Relaxed surfaces of ScGeSe (P-3m1)

Miller indices refer to the conventional cell with roughly a = 3.9 Å, c = 10.4 Å. A slab's termination, or an adsorbate's site, needn't be the most stable one. Unless it was free, the lattice is the bulk crystal's, which may come from another functional.

A (0001) slab (2 Ge, 2 Sc and 2 Se atoms), relaxed in r2SCAN+rVV10:
6
Lattice="3.8879 0 0 -1.9439 3.367 0 0 0 22.4017" pbc="T T F"
Se 0 2.245 7.454
Sc 0 0 8.764
Ge 1.944 1.122 10.678
Ge 0 2.245 11.724
Sc 0 0 13.638
Se 1.944 1.122 14.948

A (0001) slab with CO added as an adsorbate (1 C, 6 Ge, 1 O, 6 Sc and 6 Se atoms), relaxed in r2SCAN+rVV10 with the first 9 atoms held:
20
Lattice="0 6.734 0 -5.8318 3.367 0 0 0 22.4017" pbc="T T F"
Se -3.888 2.245 6.204
Se 0 2.245 6.204
Se -1.944 5.612 6.204
Sc 0 0 7.514
Sc -1.944 3.367 7.514
Sc -3.888 6.734 7.514
Ge -1.944 1.122 9.428
Ge -3.888 4.489 9.428
Ge 0 4.489 9.428
Ge -3.888 2.245 10.494
Ge 0 2.243 10.493
Ge -1.944 5.612 10.494
Sc -1.94 3.367 12.407
Sc -3.892 6.734 12.407
Sc 0 6.729 12.411
Se -3.885 4.489 13.716
Se 0 4.488 13.725
Se -1.947 7.856 13.716
C 0 0.992 16.749
O 0 2.099 16.96
